Relaxed structures from a DFT study of an adlayer of TaCp on N-terminated ε-TaN(10-11)

They can include metastable forms and reference structures, such as a clean host or a free molecule. Learned potentials proposed many of the starting structures, and made any amorphous part.

A slab (C45H45N84Ta93), relaxed in rev-vdW-DF2 with the first 98 atoms held:
267
Lattice="14.9646 0 0 -5.2147 13.088 0 0 0 27.5" pbc="T T F"
N 11.251 1.442 6
N 1.955 3.312 6
N 7.623 5.182 6
N -1.673 7.051 6
N 3.996 8.921 6
N 9.664 10.791 6
N 0.368 12.661 6
Ta 7.607 0.112 6.553
Ta 13.276 1.981 6.553
Ta 3.98 3.851 6.553
Ta 9.648 5.721 6.553
Ta 0.352 7.59 6.553
Ta 6.02 9.46 6.553
Ta -3.276 11.33 6.553
N 3.023 0.073 6.961
Ta 1.599 1.541 6.961
N 8.692 1.943 6.961
Ta 7.267 3.411 6.961
N -0.604 3.812 6.961
Ta -2.029 5.281 6.961
N 5.064 5.682 6.961
Ta 3.64 7.15 6.961
N 10.732 7.552 6.961
Ta 9.308 9.02 6.961
N 1.436 9.422 6.961
Ta 0.012 10.89 6.961
N 7.105 11.291 6.961
Ta 5.68 12.76 6.961
Ta 4.886 1.101 7.369
Ta 10.555 2.971 7.369
Ta 1.259 4.841 7.369
Ta 6.927 6.711 7.369
Ta -2.369 8.58 7.369
Ta 3.3 10.45 7.369
Ta 8.968 12.32 7.369
N -0.182 1.239 7.922
N 5.487 3.109 7.922
N 11.155 4.979 7.922
N 1.859 6.848 7.922
N 7.527 8.718 7.922
N -1.769 10.588 7.922
N 3.9 12.457 7.922
N 6.716 0.673 8.447
N 12.385 2.542 8.447
N 3.089 4.412 8.447
N 8.757 6.282 8.447
N -0.539 8.151 8.447
N 5.129 10.021 8.447
N -4.167 11.891 8.447
Ta 8.741 1.212 9
Ta -0.555 3.081 9
Ta 5.113 4.951 9
Ta 10.782 6.821 9
Ta 1.486 8.69 9
Ta 7.154 10.56 9
Ta -2.142 12.43 9
Ta 12.029 0.772 9.408
N 4.157 1.173 9.408
Ta 2.733 2.641 9.408
N 9.826 3.043 9.408
Ta 8.401 4.511 9.408
N 0.529 4.912 9.408
Ta -0.895 6.381 9.408
N 6.198 6.782 9.408
Ta 4.773 8.251 9.408
N -3.098 8.652 9.408
Ta 10.442 10.12 9.408
N 2.57 10.521 9.408
Ta 1.146 11.99 9.408
N 8.239 12.391 9.408
Ta 0.352 0.332 9.816
Ta 6.02 2.201 9.816
Ta 11.689 4.071 9.816
Ta 2.393 5.941 9.816
Ta 8.061 7.811 9.816
Ta -1.235 9.68 9.816
Ta 4.433 11.55 9.816
N 10.248 0.469 10.369
N 0.952 2.339 10.369
N 6.62 4.209 10.369
N 12.289 6.078 10.369
N 2.993 7.948 10.369
N 8.661 9.818 10.369
N -0.635 11.688 10.369
N 7.85 1.772 10.894
N -1.446 3.642 10.894
N 4.223 5.512 10.894
N 9.891 7.382 10.894
N 0.595 9.251 10.894
N 6.263 11.121 10.894
N -3.033 12.991 10.894
Ta 4.206 0.442 11.447
Ta 9.875 2.312 11.447
Ta 0.579 4.181 11.447
Ta 6.247 6.051 11.447
Ta -3.049 7.921 11.447
Ta 2.619 9.79 11.447
Ta 8.288 11.66 11.447
N 14.59 0.4 11.834
N 5.286 2.302 11.823
N 7.335 7.884 11.835
Ta 5.911 9.347 11.849
Ta 7.502 0.013 11.886
Ta 13.167 1.866 11.863
Ta 3.859 3.755 11.884
N 10.97 4.135 11.88
Ta 9.556 5.609 11.871
N 1.673 6.007 11.861
Ta 0.262 7.479 11.868
N -1.954 9.761 11.852
Ta -3.382 11.218 11.85
N 3.701 11.627 11.866
Ta 9.215 8.903 12.239
Ta 1.484 1.425 12.251
Ta 7.18 3.305 12.268
Ta 12.823 5.165 12.279
Ta 3.553 7.044 12.276
Ta -0.097 10.798 12.263
Ta 5.558 12.652 12.252
N 11.361 1.578 12.771
N 2.067 3.444 12.814
N 7.768 5.308 12.792
N -1.521 7.174 12.791
N 4.145 9.066 12.827
N 9.805 10.92 12.786
N 0.482 12.816 12.787
N 3.289 0.961 13.326
N 11.06 8.445 13.314
N 7.395 12.158 13.27
N 9.003 2.826 13.383
N -0.331 4.688 13.39
N 5.363 6.59 13.378
N 1.717 10.331 13.35
Ta 5.324 1.595 13.848
Ta 1.7 5.306 13.925
Ta 7.39 7.174 13.877
Ta -1.839 9.049 13.913
Ta 3.767 10.965 13.945
Ta 9.473 12.767 13.916
Ta 11.072 3.417 13.962
N 0.75 1.496 14.246
N 6.452 3.385 14.245
N 8.505 8.949 14.214
Ta -0.735 2.849 14.261
Ta 4.979 4.798 14.348
Ta 10.661 6.685 14.298
N 2.843 7.116 14.256
Ta 1.395 8.529 14.289
Ta 7.089 10.431 14.347
N -0.851 10.895 14.27
Ta 8.517 1.071 14.382
N 12.107 5.241 14.351
Ta -2.308 12.294 14.402
N 4.817 12.757 14.379
Ta 11.949 0.581 14.577
Ta 10.392 9.993 14.639
Ta 0.976 11.963 14.647
Ta 2.604 2.507 14.673
Ta 8.367 4.478 14.668
Ta -1.046 6.315 14.658
Ta 4.715 8.235 14.695
N -0.438 8.284 15.248
N 5.245 10.208 15.247
N 12.519 2.478 15.326
N 3.117 4.548 15.307
N 8.837 6.468 15.251
N -4.151 11.891 15.26
N 6.635 0.836 15.37
Ta 8.725 8.404 16.203
Ta 6.61 2.827 16.27
Ta 2.991 6.515 16.286
H 1.048 2.007 16.421
H 0.947 10.756 16.377
Ta 8.559 11.74 16.492
Ta 5.713 11.897 16.512
Ta 4.728 0.62 16.576
H 8.98 4.864 16.819
H 4.175 9.372 16.846
Ta 3.844 3.428 16.923
Ta 0.368 7.393 16.85
C 0.392 11.624 16.925
Ta 12.695 1.226 17.019
H -2.501 8.378 16.957
H -1.731 10.842 16.954
C 1.816 2.47 17.061
H 11.146 3.696 17.203
C 8.193 4.198 17.227
H 12.693 5.683 17.214
C 3.9 8.385 17.21
H 5.857 7.306 17.258
H -3.992 12.379 17.319
C -0.981 11.496 17.4
H 9.416 2.364 17.495
H -1.156 3.562 17.491
H 1.029 4.525 17.527
C -1.621 6.444 17.649
C 4.822 7.345 17.595
H 2.677 0.551 17.664
C 8.489 2.877 17.718
H 6.482 5.569 17.68
C -1.844 7.864 17.658
C 2.789 1.637 17.793
C 1.644 3.683 17.828
C 6.962 4.615 17.842
H 2.077 12.822 17.767
H 8.919 0.609 17.947
C 2.631 8.136 17.916
H 11.028 9.608 17.899
C 1.057 12.493 17.866
H 10.815 6.902 18.022
C 10.121 9.036 18.045
H -0.252 1.344 18.051
C 11.659 3.404 18.122
C 10.01 7.621 18.129
H 3.11 11.069 18.078
H 1.962 8.958 18.187
C -4.66 12.403 18.182
C 4.379 12.906 18.232
C 13.087 3.273 18.263
C 8.813 9.578 18.253
C 4.069 11.528 18.294
C 14.444 0.311 18.373
C 4.14 6.429 18.443
C 8.663 7.301 18.442
C 7.425 2.464 18.546
C 7.915 8.495 18.499
H 8.586 10.625 18.475
C 6.464 3.533 18.606
H 8.287 6.302 18.62
C -0.985 8.462 18.609
C -1.089 12.223 18.611
C 5.769 13.086 18.572
C -0.618 6.19 18.664
C 2.824 6.918 18.678
H 6.862 8.576 18.741
C 5.253 10.836 18.662
H -0.897 9.524 18.823
H 5.328 9.763 18.795
H 4.574 5.558 18.923
C 6.291 11.775 18.873
C 0.134 12.882 18.869
H 11.406 0.949 18.956
C 3.135 2.358 18.999
C 2.472 3.606 18.98
H -0.29 5.211 18.991
H 7.362 1.534 19.099
H 5.586 3.544 19.249
C -0.25 7.427 19.244
H -1.995 12.336 19.203
C 11.11 3.393 19.428
H 2.115 6.485 19.373
H 7.238 11.59 19.362
C -4.423 11.776 19.411
H -3.689 10.996 19.607
H 5.553 0.44 19.719
C 13.372 3.207 19.655
H 10.052 3.459 19.676
H 2.578 4.376 19.741
C 14.087 0.19 19.788
H 3.831 2.021 19.763
H 0.471 7.577 20.043
H -0.601 3.079 20.09
H 13.336 0.794 20.291
C 12.162 3.275 20.36
C 9.637 12.288 20.377
H 12.048 3.207 21.441
H 9.562 11.958 21.413

A slab (C45H45N84Ta93), relaxed in rev-vdW-DF2 with the first 98 atoms held:
267
Lattice="14.9646 0 0 -5.2147 13.088 0 0 0 27.5" pbc="T T F"
N 11.251 1.442 6
N 1.955 3.312 6
N 7.623 5.182 6
N -1.673 7.051 6
N 3.996 8.921 6
N 9.664 10.791 6
N 0.368 12.661 6
Ta 7.607 0.112 6.553
Ta 13.276 1.981 6.553
Ta 3.98 3.851 6.553
Ta 9.648 5.721 6.553
Ta 0.352 7.59 6.553
Ta 6.02 9.46 6.553
Ta -3.276 11.33 6.553
N 3.023 0.073 6.961
Ta 1.599 1.541 6.961
N 8.692 1.943 6.961
Ta 7.267 3.411 6.961
N -0.604 3.812 6.961
Ta -2.029 5.281 6.961
N 5.064 5.682 6.961
Ta 3.64 7.15 6.961
N 10.732 7.552 6.961
Ta 9.308 9.02 6.961
N 1.436 9.422 6.961
Ta 0.012 10.89 6.961
N 7.105 11.291 6.961
Ta 5.68 12.76 6.961
Ta 4.886 1.101 7.369
Ta 10.555 2.971 7.369
Ta 1.259 4.841 7.369
Ta 6.927 6.711 7.369
Ta -2.369 8.58 7.369
Ta 3.3 10.45 7.369
Ta 8.968 12.32 7.369
N -0.182 1.239 7.922
N 5.487 3.109 7.922
N 11.155 4.979 7.922
N 1.859 6.848 7.922
N 7.527 8.718 7.922
N -1.769 10.588 7.922
N 3.9 12.457 7.922
N 6.716 0.673 8.447
N 12.385 2.542 8.447
N 3.089 4.412 8.447
N 8.757 6.282 8.447
N -0.539 8.151 8.447
N 5.129 10.021 8.447
N -4.167 11.891 8.447
Ta 8.741 1.212 9
Ta -0.555 3.081 9
Ta 5.113 4.951 9
Ta 10.782 6.821 9
Ta 1.486 8.69 9
Ta 7.154 10.56 9
Ta -2.142 12.43 9
Ta 12.029 0.772 9.408
N 4.157 1.173 9.408
Ta 2.733 2.641 9.408
N 9.826 3.043 9.408
Ta 8.401 4.511 9.408
N 0.529 4.912 9.408
Ta -0.895 6.381 9.408
N 6.198 6.782 9.408
Ta 4.773 8.251 9.408
N -3.098 8.652 9.408
Ta 10.442 10.12 9.408
N 2.57 10.521 9.408
Ta 1.146 11.99 9.408
N 8.239 12.391 9.408
Ta 0.352 0.332 9.816
Ta 6.02 2.201 9.816
Ta 11.689 4.071 9.816
Ta 2.393 5.941 9.816
Ta 8.061 7.811 9.816
Ta -1.235 9.68 9.816
Ta 4.433 11.55 9.816
N 10.248 0.469 10.369
N 0.952 2.339 10.369
N 6.62 4.209 10.369
N 12.289 6.078 10.369
N 2.993 7.948 10.369
N 8.661 9.818 10.369
N -0.635 11.688 10.369
N 7.85 1.772 10.894
N -1.446 3.642 10.894
N 4.223 5.512 10.894
N 9.891 7.382 10.894
N 0.595 9.251 10.894
N 6.263 11.121 10.894
N -3.033 12.991 10.894
Ta 4.206 0.442 11.447
Ta 9.875 2.312 11.447
Ta 0.579 4.181 11.447
Ta 6.247 6.051 11.447
Ta -3.049 7.921 11.447
Ta 2.619 9.79 11.447
Ta 8.288 11.66 11.447
N 14.59 0.404 11.849
N 5.28 2.311 11.811
N 10.96 4.151 11.839
N 1.666 6.037 11.818
N 7.339 7.884 11.847
N -1.957 9.752 11.836
Ta -3.375 11.214 11.841
Ta 7.511 0.013 11.878
Ta 13.171 1.867 11.863
Ta 3.852 3.759 11.884
Ta 9.539 5.611 11.865
Ta 0.238 7.49 11.866
Ta 5.922 9.35 11.861
N 3.712 11.635 11.857
Ta 12.837 5.164 12.242
Ta 1.498 1.426 12.267
Ta 7.164 3.309 12.271
Ta 3.536 7.053 12.277
Ta 9.216 8.906 12.268
Ta -0.093 10.766 12.262
Ta 5.583 12.669 12.29
N 11.385 1.58 12.79
N 2.079 3.43 12.826
N 7.765 5.306 12.82
N -1.541 7.17 12.792
N 4.141 9.06 12.815
N 9.818 10.91 12.795
N 0.496 12.791 12.789
N 3.31 0.986 13.313
N -0.318 4.682 13.273
N 11.03 8.419 13.314
N 7.398 12.196 13.307
N 8.974 2.843 13.373
N 5.345 6.574 13.378
N 1.713 10.282 13.383
Ta 5.341 1.601 13.823
Ta 1.679 5.324 13.837
Ta 11.04 3.435 13.885
Ta 7.403 7.174 13.906
Ta -1.876 9.027 13.9
Ta 3.762 10.949 13.901
Ta 9.5 12.73 13.937
N 12.156 5.203 14.237
N 0.792 1.481 14.273
N 6.36 3.454 14.255
N 2.757 7.162 14.275
N 8.541 8.938 14.301
N -0.817 10.828 14.274
Ta 8.528 1.096 14.38
Ta -0.592 2.966 14.386
Ta 4.849 4.826 14.386
Ta 10.738 6.68 14.401
Ta 1.226 8.532 14.43
Ta 7.108 10.428 14.359
Ta -2.205 12.314 14.353
N 4.84 12.798 14.402
Ta 0.977 11.991 14.629
Ta 12.031 0.696 14.692
Ta 2.558 2.58 14.734
Ta 8.32 4.456 14.691
Ta -0.936 6.246 14.652
Ta 4.704 8.194 14.674
Ta 10.428 9.97 14.702
N -3.985 11.855 15.112
N 12.499 2.692 15.228
N 5.235 10.178 15.226
N 8.833 6.409 15.305
N 6.674 0.817 15.353
N 2.947 4.574 15.362
N -0.702 8.172 15.439
Ta 6.427 2.759 16.233
Ta 12.412 4.582 16.258
Ta 2.764 6.497 16.256
Ta 8.794 8.239 16.314
H 1.689 9.581 16.287
Ta 5.325 11.881 16.337
Ta 4.751 0.523 16.431
Ta -2.577 7.845 16.435
H 4.268 9.309 16.518
Ta 8.136 11.997 16.482
H 1.028 0.463 16.591
Ta 1.006 4.314 16.554
C 2.13 8.628 16.725
C 3.602 8.482 16.803
H 13.799 1.912 16.963
H 7.968 5.277 17.004
H -2.351 11.295 16.987
H 9.63 4.677 17.16
C 0.219 0.206 17.265
H 8.151 0.618 17.317
H 10.853 2.294 17.283
H 0.28 10.698 17.337
C 13.997 0.963 17.443
C 7.397 4.441 17.405
H 5.343 5.361 17.392
H 2.467 11.058 17.356
C -1.616 11.901 17.512
H 3.319 2.688 17.614
H -1.389 9.541 17.55
C 5.992 4.545 17.702
C 10.555 4.467 17.658
C -0.223 11.603 17.667
C 3.596 12.947 17.731
C 11.192 3.208 17.764
C 3.343 11.547 17.76
H 6.54 6.927 17.948
C 1.608 8.005 17.921
C 2.49 3.264 18.018
C 3.893 7.723 18.017
H 8.898 2.88 18.088
C 7.882 3.243 18.062
H 6.708 9.639 18.093
C 11.41 5.442 18.235
H -1.039 6.952 18.22
C 7.42 7.508 18.181
H 0.561 7.981 18.198
H -4.284 11.418 18.22
C 9.928 12.196 18.152
C 2.482 4.681 18.297
H 3.392 5.283 18.332
C 7.512 8.928 18.256
C -1.909 13.056 18.293
C 10.034 0.089 18.407
H 2.333 0.413 18.428
C 12.429 3.404 18.425
H 11.173 6.478 18.4
H 4.88 7.566 18.438
C -1.916 9.034 18.367
C 4.423 10.922 18.429
C 13.244 0.354 18.484
H 0.968 1.698 18.486
C 1.268 2.732 18.495
C 5.631 3.41 18.473
C 8.698 6.971 18.473
C 0.33 12.612 18.506
H 10.459 1.061 18.619
H 8.931 5.924 18.599
C 8.861 9.242 18.557
C 6.795 2.627 18.7
H 13.141 2.64 18.682
C 12.57 4.781 18.704
C 2.679 7.557 18.709
C 9.598 8.046 18.667
H 4.506 9.869 18.67
H 9.298 10.203 18.715
C -1.595 7.702 18.799
C 5.35 11.927 18.815
H 1.364 12.661 18.831
C 4.501 0.406 18.896
H 12.314 0.711 18.898
H 4.657 3.227 18.905
C 1.21 4.98 18.916
C 8.72 12.29 18.905
C 0.504 3.772 19.043
H 10.622 8.025 19.032
H -1.568 5.245 19.217
H 6.85 1.712 19.281
H 0.863 5.939 19.279
H 6.233 11.762 19.421
H -0.446 3.647 19.541
C -2.501 9.71 19.48
H -2.809 10.75 19.504
H 4.594 1.249 19.573
H 2.585 7.059 19.672
H 8.388 11.615 19.69
C -2.017 7.575 20.136
C -2.558 8.815 20.549
H -1.954 6.681 20.754
H -2.983 9.022 21.53

A slab (C45H45N84Ta93), relaxed in rev-vdW-DF2 with the first 98 atoms held:
267
Lattice="14.9646 0 0 -5.2147 13.088 0 0 0 27.5" pbc="T T F"
N 11.251 1.442 6
N 1.955 3.312 6
N 7.623 5.182 6
N -1.673 7.051 6
N 3.996 8.921 6
N 9.664 10.791 6
N 0.368 12.661 6
Ta 7.607 0.112 6.553
Ta 13.276 1.981 6.553
Ta 3.98 3.851 6.553
Ta 9.648 5.721 6.553
Ta 0.352 7.59 6.553
Ta 6.02 9.46 6.553
Ta -3.276 11.33 6.553
N 3.023 0.073 6.961
Ta 1.599 1.541 6.961
N 8.692 1.943 6.961
Ta 7.267 3.411 6.961
N -0.604 3.812 6.961
Ta -2.029 5.281 6.961
N 5.064 5.682 6.961
Ta 3.64 7.15 6.961
N 10.732 7.552 6.961
Ta 9.308 9.02 6.961
N 1.436 9.422 6.961
Ta 0.012 10.89 6.961
N 7.105 11.291 6.961
Ta 5.68 12.76 6.961
Ta 4.886 1.101 7.369
Ta 10.555 2.971 7.369
Ta 1.259 4.841 7.369
Ta 6.927 6.711 7.369
Ta -2.369 8.58 7.369
Ta 3.3 10.45 7.369
Ta 8.968 12.32 7.369
N -0.182 1.239 7.922
N 5.487 3.109 7.922
N 11.155 4.979 7.922
N 1.859 6.848 7.922
N 7.527 8.718 7.922
N -1.769 10.588 7.922
N 3.9 12.457 7.922
N 6.716 0.673 8.447
N 12.385 2.542 8.447
N 3.089 4.412 8.447
N 8.757 6.282 8.447
N -0.539 8.151 8.447
N 5.129 10.021 8.447
N -4.167 11.891 8.447
Ta 8.741 1.212 9
Ta -0.555 3.081 9
Ta 5.113 4.951 9
Ta 10.782 6.821 9
Ta 1.486 8.69 9
Ta 7.154 10.56 9
Ta -2.142 12.43 9
Ta 12.029 0.772 9.408
N 4.157 1.173 9.408
Ta 2.733 2.641 9.408
N 9.826 3.043 9.408
Ta 8.401 4.511 9.408
N 0.529 4.912 9.408
Ta -0.895 6.381 9.408
N 6.198 6.782 9.408
Ta 4.773 8.251 9.408
N -3.098 8.652 9.408
Ta 10.442 10.12 9.408
N 2.57 10.521 9.408
Ta 1.146 11.99 9.408
N 8.239 12.391 9.408
Ta 0.352 0.332 9.816
Ta 6.02 2.201 9.816
Ta 11.689 4.071 9.816
Ta 2.393 5.941 9.816
Ta 8.061 7.811 9.816
Ta -1.235 9.68 9.816
Ta 4.433 11.55 9.816
N 10.248 0.469 10.369
N 0.952 2.339 10.369
N 6.62 4.209 10.369
N 12.289 6.078 10.369
N 2.993 7.948 10.369
N 8.661 9.818 10.369
N -0.635 11.688 10.369
N 7.85 1.772 10.894
N -1.446 3.642 10.894
N 4.223 5.512 10.894
N 9.891 7.382 10.894
N 0.595 9.251 10.894
N 6.263 11.121 10.894
N -3.033 12.991 10.894
Ta 4.206 0.442 11.447
Ta 9.875 2.312 11.447
Ta 0.579 4.181 11.447
Ta 6.247 6.051 11.447
Ta -3.049 7.921 11.447
Ta 2.619 9.79 11.447
Ta 8.288 11.66 11.447
N 14.587 0.398 11.845
N 5.287 2.301 11.818
N 7.333 7.887 11.83
Ta 5.907 9.347 11.849
N -1.954 9.758 11.848
Ta -3.379 11.218 11.843
Ta 7.504 0.015 11.887
Ta 13.166 1.861 11.866
Ta 3.862 3.754 11.88
N 10.974 4.134 11.87
Ta 9.558 5.61 11.868
N 1.671 6.009 11.854
Ta 0.258 7.479 11.867
N 3.704 11.629 11.868
Ta 9.217 8.905 12.237
Ta 1.48 1.427 12.252
Ta 7.183 3.308 12.26
Ta 12.828 5.166 12.283
Ta 3.552 7.046 12.271
Ta -0.096 10.796 12.26
Ta 5.561 12.659 12.269
N 11.367 1.564 12.793
N 2.072 3.439 12.81
N 7.768 5.312 12.785
N -1.524 7.172 12.797
N 4.138 9.065 12.824
N 9.81 10.925 12.782
N 0.484 12.816 12.792
N 3.292 0.98 13.317
N 11.056 8.446 13.321
N 1.717 10.334 13.35
N 7.389 12.166 13.281
N 9.003 2.832 13.373
N -0.327 4.674 13.402
N 5.362 6.592 13.373
Ta 5.333 1.605 13.843
Ta 11.07 3.426 13.937
Ta 1.705 5.297 13.903
Ta 7.392 7.179 13.873
Ta -1.84 9.046 13.911
Ta 3.756 10.967 13.946
Ta 9.471 12.762 13.94
N 6.462 3.384 14.232
N 8.498 8.956 14.2
N 0.764 1.487 14.262
Ta -0.723 2.837 14.291
Ta 4.992 4.798 14.338
Ta 10.66 6.688 14.305
N 2.828 7.111 14.252
Ta 1.392 8.532 14.296
Ta 7.077 10.423 14.339
N -0.846 10.885 14.262
Ta 8.511 1.077 14.371
N 12.121 5.25 14.37
Ta -2.288 12.299 14.362
N 4.809 12.764 14.42
Ta 11.956 0.571 14.639
Ta 10.382 10.006 14.642
Ta 0.972 11.959 14.647
Ta 2.594 2.511 14.679
Ta 8.369 4.485 14.658
Ta -1.024 6.322 14.654
Ta 4.698 8.218 14.682
N 12.454 2.469 15.239
N 5.223 10.197 15.242
N -4.088 11.895 15.191
N 3.133 4.526 15.268
N 8.835 6.476 15.251
N -0.456 8.286 15.257
N 6.642 0.837 15.362
Ta 8.698 8.436 16.204
Ta 6.648 2.837 16.26
Ta 2.968 6.455 16.268
H 0.785 10.725 16.369
Ta 4.725 0.669 16.54
H 0.878 2.324 16.541
Ta 8.346 11.661 16.539
Ta 5.611 11.81 16.521
H 4.26 9.249 16.725
H 11.533 4.338 16.814
H 9.118 4.746 16.767
Ta 3.881 3.428 16.907
Ta 0.387 7.516 16.888
C 0.29 11.64 16.896
H -1.88 10.989 16.956
Ta 12.991 1.648 17.057
C 1.786 2.643 17.102
H -0.755 4.474 17.101
H 5.931 7.157 17.078
C 3.979 8.261 17.086
C 8.315 4.112 17.203
H -2.236 8.877 17.2
H -3.906 12.337 17.209
H 9.413 2.171 17.314
C -1.09 11.61 17.374
C 4.91 7.214 17.452
H 2.532 0.63 17.596
C 8.556 2.756 17.637
C 12.114 3.845 17.59
H -2.357 6.222 17.608
C -1.43 3.873 17.707
H 1.223 4.749 17.716
H 6.68 5.541 17.743
H 2.04 12.74 17.704
C 2.695 1.694 17.773
H 11.003 9.677 17.838
H 2.94 10.877 17.791
C 1.01 12.469 17.826
H -0.275 1.109 17.907
C 1.808 3.854 17.908
C 7.128 4.567 17.872
C 2.746 8.071 17.884
C -1.604 8.321 17.888
H 8.786 0.424 18.03
C -1.614 6.899 18.007
H 10.803 6.986 18.041
C 10.101 9.108 18.005
C 9.995 7.701 18.138
C -4.522 12.335 18.103
C 14.395 0.007 18.221
H 2.153 8.928 18.203
C 8.786 9.663 18.186
C 3.872 11.293 18.157
C 4.195 12.672 18.288
C 4.256 6.347 18.366
C 7.502 2.38 18.502
C 8.649 7.384 18.467
C 7.897 8.575 18.49
H 8.585 10.707 18.494
C 11.603 2.977 18.587
C 6.603 3.492 18.625
H 5.086 9.485 18.63
C 5.015 10.561 18.564
C -1.141 12.357 18.579
H 8.279 6.388 18.67
C 2.975 6.872 18.672
H 6.842 8.656 18.723
C -0.556 8.837 18.703
H 10.559 2.792 18.81
C -1.076 3.063 18.824
H 4.696 5.466 18.825
H -0.286 9.88 18.834
C 5.511 12.779 18.795
C 0.125 12.928 18.829
C -0.568 6.547 18.931
C 6.035 11.468 18.943
H 11.234 0.613 19.036
H 7.4 1.442 19.032
C 3.172 2.328 18.98
C 2.67 3.644 19.024
H -0.07 2.897 19.202
H -2.028 12.534 19.178
H 5.737 3.521 19.283
H -0.34 5.545 19.282
C -4.232 11.726 19.32
C 12.699 2.522 19.37
H 2.289 6.454 19.398
C 0.049 7.74 19.366
H 6.963 11.205 19.432
H -3.403 11.051 19.525
C 8.785 12.855 19.624
H 5.59 0.482 19.669
H 3.858 1.893 19.701
H 2.89 4.365 19.808
H 13.083 0.104 20.088
H 0.871 7.818 20.072
H 12.63 1.923 20.269
C 9.709 12.047 20.25
H 9.629 11.664 21.267
